Relaxed surfaces of Fe3Ga2 (P4/mmm)

Miller indices refer to the conventional cell with roughly a = 3.7 Å, c = 18.6 Å. A slab's termination, or an adsorbate's site, needn't be the most stable one. Unless it was free, the lattice is the bulk crystal's, which may come from another functional.

A (001) slab (48 Fe and 32 Ga atoms), relaxed in r2SCAN:
80
Lattice="5.2106 0 0 0 5.2106 0 0 0 51.266" pbc="T T F"
Ga 0 0 7.188
Ga 2.605 0 7.188
Fe 1.306 1.317 8.958
Fe 3.905 1.317 8.958
Fe 1.306 3.893 8.958
Fe 3.905 3.893 8.958
Ga 0 0 10.817
Ga 2.605 2.605 10.81
Ga 2.605 0 10.894
Ga 0 2.605 10.865
Fe 1.299 1.303 12.715
Fe 3.912 1.303 12.715
Fe 1.299 3.907 12.715
Fe 3.912 3.907 12.715
Ga 0 0 14.528
Ga 2.605 2.605 14.527
Fe 2.605 0 14.564
Fe 0 2.605 14.562
Fe 1.303 1.302 16.34
Fe 3.907 1.302 16.34
Fe 1.303 3.908 16.34
Fe 3.907 3.908 16.34
Fe 2.605 0 18.119
Fe 0 2.605 18.118
Ga 0 0 18.152
Ga 2.605 2.605 18.152
Fe 1.302 1.303 19.969
Fe 3.908 1.303 19.969
Fe 1.302 3.908 19.969
Fe 3.908 3.908 19.969
Ga 2.605 0 21.815
Ga 0 2.605 21.816
Ga 0 0 21.872
Ga 2.605 2.605 21.872
Fe 1.303 1.302 23.742
Fe 3.908 1.302 23.742
Fe 1.303 3.908 23.742
Fe 3.908 3.908 23.742
Ga 0 0 25.633
Ga 2.605 0 25.633
Ga 0 2.605 25.633
Ga 2.605 2.605 25.633
Fe 1.303 1.303 27.524
Fe 3.908 1.303 27.524
Fe 1.303 3.908 27.524
Fe 3.908 3.908 27.524
Ga 0 0 29.394
Ga 2.605 2.605 29.395
Ga 2.605 0 29.45
Ga 0 2.605 29.452
Fe 1.303 1.302 31.297
Fe 3.908 1.302 31.297
Fe 1.303 3.908 31.297
Fe 3.908 3.908 31.297
Ga 0 0 33.114
Fe 2.605 0 33.148
Fe 0 2.605 33.147
Ga 2.605 2.605 33.114
Fe 1.302 1.303 34.926
Fe 3.909 1.303 34.926
Fe 1.302 3.908 34.926
Fe 3.909 3.908 34.926
Ga 0 0 36.739
Fe 2.605 0 36.704
Fe 0 2.605 36.702
Ga 2.605 2.605 36.738
Fe 1.306 1.302 38.551
Fe 3.904 1.302 38.551
Fe 1.306 3.909 38.551
Fe 3.904 3.909 38.551
Ga 2.605 0 40.401
Ga 0 2.605 40.372
Ga 2.605 2.605 40.449
Ga 0 0 40.456
Fe 1.299 1.288 42.308
Fe 3.911 1.288 42.308
Fe 1.299 3.923 42.308
Fe 3.911 3.923 42.308
Ga 0 2.605 44.078
Ga 2.605 2.605 44.078

A (001) slab (24 Fe and 16 Ga atoms, net moment 0.6 μB), relaxed in r2SCAN with the first 28 atoms held:
40
Lattice="3.6845 0 0 0 3.6845 0 0 0 49.3982" pbc="T T F"
Fe 1.842 0 12.595
Fe 0 1.842 12.595
Ga 0 0 14.403
Fe 1.842 1.842 14.37
Fe 1.842 0 16.217
Fe 0 1.842 16.217
Ga 0 0 18.119
Ga 1.842 1.842 18.062
Fe 1.842 0 19.987
Fe 0 1.842 19.987
Ga 0 0 21.876
Ga 1.842 1.842 21.876
Fe 1.842 0 23.765
Fe 0 1.842 23.765
Ga 0 0 25.633
Ga 1.842 1.842 25.69
Fe 1.842 0 27.535
Fe 0 1.842 27.535
Ga 0 0 29.349
Fe 1.842 1.842 29.382
Fe 1.842 0 31.158
Fe 0 1.842 31.158
Fe 1.842 1.842 32.933
Ga 0 0 32.966
Fe 1.842 0 34.78
Fe 0 1.842 34.78
Ga 1.842 1.842 36.625
Ga 0 0 36.682
Ga 0 0 7.035
Ga 1.842 1.842 7.076
Fe 1.842 0 8.987
Fe 0 1.842 8.987
Ga 0 0 10.79
Fe 1.842 1.842 10.817
Fe 1.842 0 38.543
Fe 0 1.842 38.543
Ga 0 0 40.421
Ga 1.842 1.842 40.432
Fe 1.842 0 42.305
Fe 0 1.842 42.305

A (001) slab with O added as an adsorbate (48 Fe, 32 Ga and 1 O atoms, net moment 0.5 μB), relaxed in RPBE with the first 74 atoms held:
81
Lattice="5.3033 0 0 0 5.3033 0 0 0 51.3609" pbc="T T F"
Ga 0 0 5.997
Ga 2.652 0 6.011
Fe 1.321 1.351 7.764
Fe 3.982 1.351 7.764
Fe 1.321 3.952 7.764
Fe 3.982 3.952 7.764
Ga 0 0 9.616
Ga 2.652 2.652 9.615
Ga 2.652 0 9.686
Ga 0 2.652 9.679
Fe 1.325 1.323 11.515
Fe 3.979 1.323 11.515
Fe 1.325 3.981 11.515
Fe 3.979 3.981 11.515
Ga 0 0 13.322
Fe 0 2.652 13.349
Ga 2.652 2.652 13.319
Fe 2.652 0 13.356
Fe 1.326 1.326 15.13
Fe 3.977 1.326 15.13
Fe 1.326 3.977 15.13
Fe 3.977 3.977 15.13
Ga 0 0 16.944
Fe 2.652 0 16.906
Fe 0 2.652 16.906
Ga 2.652 2.652 16.944
Fe 1.326 1.326 18.755
Fe 3.978 1.326 18.755
Fe 1.326 3.977 18.755
Fe 3.978 3.977 18.755
Ga 2.652 0 20.601
Ga 0 2.652 20.602
Ga 0 0 20.658
Ga 2.652 2.652 20.659
Fe 1.326 1.326 22.537
Fe 3.977 1.326 22.537
Fe 1.326 3.978 22.537
Fe 3.977 3.978 22.537
Ga 0 0 24.431
Ga 2.652 0 24.431
Ga 0 2.652 24.43
Ga 2.652 2.652 24.43
Fe 1.326 1.326 26.324
Fe 3.978 1.326 26.324
Fe 1.326 3.977 26.324
Fe 3.978 3.977 26.324
Ga 0 0 28.202
Ga 2.652 2.652 28.203
Ga 2.652 0 28.259
Ga 0 2.652 28.26
Fe 1.326 1.326 30.107
Fe 3.977 1.326 30.107
Fe 1.326 3.978 30.107
Fe 3.977 3.978 30.107
Ga 0 0 31.917
Ga 2.652 2.652 31.917
Fe 2.652 0 31.955
Fe 0 2.652 31.956
Fe 1.326 1.325 33.731
Fe 3.978 1.325 33.731
Fe 1.326 3.978 33.731
Fe 3.978 3.978 33.731
Ga 0 0 35.542
Fe 2.652 0 35.512
Fe 0 2.652 35.505
Ga 2.652 2.652 35.54
Fe 1.327 1.329 37.346
Fe 3.976 1.329 37.346
Fe 1.327 3.975 37.346
Fe 3.976 3.975 37.346
Ga 0 0 39.246
Ga 2.652 0 39.183
Ga 0 2.652 39.174
Ga 2.652 2.652 39.244
Fe 1.318 1.33 41.139
Fe 3.982 1.33 41.141
Fe 1.318 3.973 41.139
Fe 3.982 3.974 41.141
O 2.648 0 42.071
Ga 5.302 2.652 42.931
Ga 2.65 2.652 43.345

A (001) slab (48 Fe and 32 Ga atoms), relaxed in RPBE with the first 74 atoms held:
80
Lattice="5.3033 0 0 0 5.3033 0 0 0 51.3609" pbc="T T F"
Ga 0 0 5.997
Ga 2.652 0 6.011
Fe 1.321 1.351 7.764
Fe 3.982 1.351 7.764
Fe 1.321 3.952 7.764
Fe 3.982 3.952 7.764
Ga 0 0 9.616
Ga 2.652 2.652 9.615
Ga 2.652 0 9.686
Ga 0 2.652 9.679
Fe 1.325 1.323 11.515
Fe 3.979 1.323 11.515
Fe 1.325 3.981 11.515
Fe 3.979 3.981 11.515
Ga 0 0 13.322
Fe 0 2.652 13.349
Ga 2.652 2.652 13.319
Fe 2.652 0 13.356
Fe 1.326 1.326 15.13
Fe 3.977 1.326 15.13
Fe 1.326 3.977 15.13
Fe 3.977 3.977 15.13
Ga 0 0 16.944
Fe 2.652 0 16.906
Fe 0 2.652 16.906
Ga 2.652 2.652 16.944
Fe 1.326 1.326 18.755
Fe 3.978 1.326 18.755
Fe 1.326 3.977 18.755
Fe 3.978 3.977 18.755
Ga 2.652 0 20.601
Ga 0 2.652 20.602
Ga 0 0 20.658
Ga 2.652 2.652 20.659
Fe 1.326 1.326 22.537
Fe 3.977 1.326 22.537
Fe 1.326 3.978 22.537
Fe 3.977 3.978 22.537
Ga 0 0 24.431
Ga 2.652 0 24.431
Ga 0 2.652 24.43
Ga 2.652 2.652 24.43
Fe 1.326 1.326 26.324
Fe 3.978 1.326 26.324
Fe 1.326 3.977 26.324
Fe 3.978 3.977 26.324
Ga 0 0 28.202
Ga 2.652 2.652 28.203
Ga 2.652 0 28.259
Ga 0 2.652 28.26
Fe 1.326 1.326 30.107
Fe 3.977 1.326 30.107
Fe 1.326 3.978 30.107
Fe 3.977 3.978 30.107
Ga 0 0 31.917
Ga 2.652 2.652 31.917
Fe 2.652 0 31.955
Fe 0 2.652 31.956
Fe 1.326 1.325 33.731
Fe 3.978 1.325 33.731
Fe 1.326 3.978 33.731
Fe 3.978 3.978 33.731
Ga 0 0 35.542
Fe 2.652 0 35.512
Fe 0 2.652 35.505
Ga 2.652 2.652 35.54
Fe 1.327 1.329 37.346
Fe 3.976 1.329 37.346
Fe 1.327 3.975 37.346
Fe 3.976 3.975 37.346
Ga 0 0 39.246
Ga 2.652 0 39.183
Ga 0 2.652 39.174
Ga 2.652 2.652 39.244
Fe 1.331 1.304 41.101
Fe 3.972 1.304 41.101
Fe 1.331 3.999 41.101
Fe 3.972 3.999 41.101
Ga 0.001 2.652 42.863
Ga 2.651 2.652 42.883
